Relaxed surfaces of FeRh5Ga4 (P4/mmm)

Miller indices refer to the conventional cell with roughly a = 3.0 Å, c = 15.2 Å. A slab's termination, or an adsorbate's site, needn't be the most stable one. Unless it was free, the lattice is the bulk crystal's, which may come from another functional.

A (001) slab (4 Fe, 16 Ga and 20 Rh atoms, net moment 0.2 μB), relaxed in r2SCAN with the first 30 atoms held:
40
Lattice="4.2423 0 0 0 4.2423 0 0 0 44.3076" pbc="T T F"
Rh 2.121 0 11.667
Rh 0 2.121 11.667
Ga 0 0 13.202
Ga 2.121 2.121 13.202
Rh 2.121 0 14.661
Rh 0 2.121 14.661
Fe 0 0 16.168
Fe 2.121 2.121 16.168
Rh 2.121 0 17.674
Rh 0 2.121 17.674
Ga 0 0 19.133
Ga 2.121 2.121 19.133
Rh 2.121 0 20.669
Rh 0 2.121 20.669
Ga 0 0 22.154
Ga 2.121 2.121 22.154
Rh 2.121 0 23.66
Rh 0 2.121 23.66
Ga 0 0 25.166
Ga 2.121 2.121 25.166
Rh 2.121 0 26.651
Rh 0 2.121 26.651
Ga 0 0 28.186
Ga 2.121 2.121 28.186
Rh 2.121 0 29.645
Rh 0 2.121 29.645
Fe 0 0 31.152
Fe 2.121 2.121 31.152
Rh 2.121 0 32.658
Rh 0 2.121 32.658
Ga 0 0 7.389
Rh 2.121 0 8.708
Rh 0 2.121 8.708
Ga 2.121 2.121 10.015
Ga 0 0 10.183
Ga 2.121 2.121 34.122
Ga 0 0 34.285
Rh 2.121 0 35.601
Rh 0 2.121 35.601
Ga 2.121 2.121 36.922

A (001) slab (2 Fe, 8 Ga and 10 Rh atoms, net moment 0.3 μB), relaxed in r2SCAN with the first 14 atoms held:
20
Lattice="2.9998 0 0 0 2.9998 0 0 0 42.7721" pbc="T T F"
Rh 1.5 1.5 11.642
Ga 0 0 13.101
Rh 1.5 1.5 14.636
Ga 0 0 16.121
Rh 1.5 1.5 17.627
Ga 0 0 19.133
Rh 1.5 1.5 20.618
Ga 0 0 22.154
Rh 1.5 1.5 23.613
Fe 0 0 25.119
Rh 1.5 1.5 26.626
Ga 0 0 28.085
Rh 1.5 1.5 29.62
Ga 0 0 31.105
Ga 0 0 7.168
Rh 1.5 1.5 8.57
Fe 0 0 10.126
Rh 1.5 1.5 32.549
Ga 0 0 34.172
Rh 1.5 1.5 35.42

A (103) slab (8 Fe, 32 Ga and 40 Rh atoms, net moment 0.2 μB), relaxed in r2SCAN with the first 28 atoms held:
80
Lattice="2.9998 0 0 0 34.9573 0 0 0 24.6264" pbc="T T F"
Rh 1.5 4.631 10.773
Ga 0 13.392 10.786
Rh 1.5 22.109 10.773
Ga 0 30.871 10.786
Ga 0 2.542 11.268
Rh 1.5 11.303 11.282
Ga 0 20.021 11.268
Rh 1.5 28.782 11.282
Rh 1.5 0.519 11.803
Ga 0 9.258 11.803
Rh 1.5 17.998 11.803
Ga 0 26.737 11.803
Rh 1.5 7.195 12.313
Fe 0 15.934 12.313
Rh 1.5 24.673 12.313
Fe 0 33.413 12.313
Ga 0 5.132 12.824
Rh 1.5 13.87 12.823
Ga 0 22.61 12.824
Rh 1.5 31.349 12.823
Rh 1.5 3.086 13.345
Rh 1.5 20.565 13.345
Ga 0 11.847 13.358
Ga 0 29.326 13.358
Ga 0 0.998 13.84
Ga 0 18.476 13.84
Rh 1.5 9.759 13.853
Rh 1.5 27.237 13.853
Rh 1.5 27.552 7.366
Fe 0 18.666 7.5
Ga 0 25.589 7.552
Rh 1.5 16.633 7.75
Ga 0 7.936 7.774
Rh 1.5 34.341 7.872
Ga 0 14.672 8.085
Ga 0 32.355 8.103
Rh 1.5 6.063 8.338
Rh 1.5 23.696 8.307
Ga 0 3.991 8.486
Ga 0 21.664 8.464
Rh 1.5 12.824 8.843
Rh 1.5 30.434 8.807
Ga 0 10.821 9.053
Ga 0 28.374 9.142
Rh 1.5 19.745 9.209
Rh 1.5 2.115 9.29
Fe 0 17.518 9.618
Fe 0 0.048 9.696
Rh 1.5 8.815 9.696
Rh 1.5 26.247 9.819
Ga 0 6.665 10.289
Rh 1.5 15.433 10.305
Ga 0 24.174 10.25
Rh 1.5 32.939 10.304
Rh 1.5 16.397 14.32
Ga 0 25.172 14.331
Rh 1.5 33.927 14.325
Ga 0 7.725 14.381
Rh 1.5 5.668 14.805
Fe 0 14.324 14.936
Rh 1.5 22.991 14.936
Fe 0 31.848 15.011
Rh 1.5 12.249 15.346
Rh 1.5 29.63 15.402
Ga 0 3.585 15.48
Ga 0 20.956 15.573
Rh 1.5 1.552 15.807
Rh 1.5 18.935 15.796
Ga 0 10.334 16.122
Ga 0 27.74 16.167
Rh 1.5 8.259 16.319
Rh 1.5 25.71 16.282
Ga 0 16.999 16.514
Ga 0 34.674 16.553
Rh 1.5 15.011 16.752
Ga 0 23.842 16.842
Rh 1.5 32.719 16.884
Ga 0 6.366 17.083
Fe 0 30.691 17.131
Rh 1.5 4.401 17.266

A (102) slab (8 Fe, 32 Ga and 40 Rh atoms), relaxed in r2SCAN:
80
Lattice="2.9998 0 0 0 32.2806 0 0 0 25.4794" pbc="T T F"
Fe 0 13.817 7.221
Rh 1.5 2.321 7.688
Rh 1.5 18.574 7.674
Ga 0 7.064 7.823
Ga 0 23.216 7.828
Ga 0 0.405 8.131
Rh 1.5 12.068 8.121
Ga 0 16.684 8.127
Rh 1.5 28.167 8.194
Rh 1.5 5.31 8.668
Ga 0 10.104 8.659
Rh 1.5 21.466 8.677
Ga 0 26.267 8.694
Rh 1.5 14.825 9.042
Rh 1.5 30.968 9.195
Ga 0 3.341 9.343
Ga 0 19.505 9.369
Rh 1.5 8.185 9.573
Rh 1.5 24.334 9.58
Fe 0 29.015 9.932
Fe 0 12.835 9.978
Rh 1.5 1.409 10.339
Rh 1.5 17.507 10.312
Ga 0 6.143 10.519
Ga 0 22.292 10.525
Rh 1.5 10.872 10.787
Rh 1.5 27.026 10.805
Ga 0 15.55 11.039
Ga 0 31.713 11.052
Rh 1.5 4.181 11.369
Rh 1.5 20.303 11.373
Ga 0 8.945 11.578
Ga 0 25.098 11.577
Rh 1.5 13.646 11.93
Rh 1.5 29.775 11.949
Ga 0 2.217 12.192
Ga 0 18.346 12.184
Rh 1.5 6.986 12.413
Rh 1.5 23.12 12.417
Fe 0 11.669 12.744
Fe 0 27.833 12.733
Rh 1.5 0.235 13.065
Rh 1.5 16.382 13.061
Ga 0 5.004 13.286
Ga 0 21.156 13.294
Rh 1.5 9.727 13.529
Rh 1.5 25.856 13.548
Ga 0 14.404 13.901
Ga 0 30.556 13.899
Rh 1.5 3.04 14.11
Rh 1.5 19.199 14.106
Ga 0 7.788 14.426
Ga 0 23.951 14.439
Rh 1.5 12.476 14.673
Rh 1.5 28.63 14.691
Ga 0 1.078 14.959
Ga 0 17.209 14.953
Rh 1.5 5.812 15.139
Rh 1.5 21.995 15.166
Fe 0 10.487 15.546
Fe 0 26.667 15.5
Rh 1.5 15.167 15.898
Rh 1.5 31.317 15.904
Ga 0 3.88 16.135
Ga 0 19.996 16.109
Rh 1.5 8.534 16.283
Rh 1.5 24.677 16.436
Rh 1.5 1.911 16.81
Ga 0 13.234 16.784
Rh 1.5 18.036 16.801
Ga 0 29.398 16.819
Ga 0 6.816 17.347
Rh 1.5 11.333 17.284
Ga 0 22.817 17.352
Rh 1.5 27.433 17.357
Ga 0 16.285 17.65
Ga 0 0.156 17.655
Rh 1.5 4.901 17.79
Rh 1.5 20.928 17.804
Fe 0 25.685 18.257

A (203) slab (8 Fe, 32 Ga and 40 Rh atoms), relaxed in r2SCAN with the first 30 atoms held:
80
Lattice="2.9998 0 0 0 31.2897 0 0 0 25.6818" pbc="T T F"
Rh 1.5 18.23 10.754
Fe 0 13.488 10.896
Rh 1.5 8.746 11.038
Ga 0 4.007 11.181
Rh 1.5 30.576 11.329
Ga 0 25.861 11.48
Rh 1.5 21.095 11.614
Ga 0 16.328 11.749
Rh 1.5 11.614 11.899
Ga 0 6.892 12.047
Rh 1.5 2.154 12.19
Fe 0 28.701 12.332
Rh 1.5 23.959 12.474
Ga 0 19.221 12.618
Rh 1.5 14.499 12.766
Ga 0 9.785 12.916
Rh 1.5 5.018 13.051
Ga 0 0.252 13.185
Rh 1.5 26.827 13.336
Ga 0 22.106 13.484
Rh 1.5 17.367 13.627
Fe 0 12.625 13.769
Rh 1.5 7.883 13.911
Ga 0 3.145 14.054
Rh 1.5 29.713 14.202
Ga 0 24.998 14.353
Rh 1.5 20.232 14.487
Ga 0 15.465 14.622
Rh 1.5 10.751 14.772
Ga 0 6.029 14.92
Ga 0 11.494 7.241
Rh 1.5 6.726 7.523
Ga 0 1.844 7.563
Rh 1.5 28.588 7.782
Ga 0 23.688 7.862
Fe 0 14.222 8.03
Rh 1.5 19.004 8.065
Ga 0 4.906 8.192
Rh 1.5 9.747 8.226
Rh 1.5 0.172 8.541
Ga 0 26.746 8.456
Ga 0 17.151 8.706
Rh 1.5 22.011 8.841
Ga 0 7.845 9.096
Rh 1.5 12.542 9.067
Rh 1.5 3.105 9.256
Fe 0 29.569 9.437
Rh 1.5 24.924 9.548
Ga 0 20.111 9.666
Rh 1.5 15.398 9.831
Ga 0 10.632 10.055
Rh 1.5 5.886 10.239
Ga 0 1.141 10.321
Rh 1.5 27.702 10.497
Ga 0 22.988 10.625
Rh 1.5 1.293 14.999
Fe 0 27.824 15.227
Rh 1.5 23.117 15.285
Ga 0 18.339 15.478
Rh 1.5 13.622 15.596
Ga 0 8.896 15.884
Rh 1.5 4.074 15.982
Ga 0 30.606 16.11
Rh 1.5 25.909 16.283
Ga 0 21.217 16.404
Rh 1.5 16.408 16.554
Rh 1.5 6.997 16.709
Fe 0 11.723 16.678
Ga 0 2.245 17.042
Rh 1.5 28.724 17.046
Rh 1.5 19.322 17.259
Ga 0 24.139 17.372
Rh 1.5 9.934 17.542
Ga 0 14.587 17.63
Rh 1.5 0.417 17.704
Ga 0 5.312 17.676
Rh 1.5 22.301 18.005
Fe 0 27.048 18.031
Ga 0 17.647 18.239
Rh 1.5 12.768 18.32
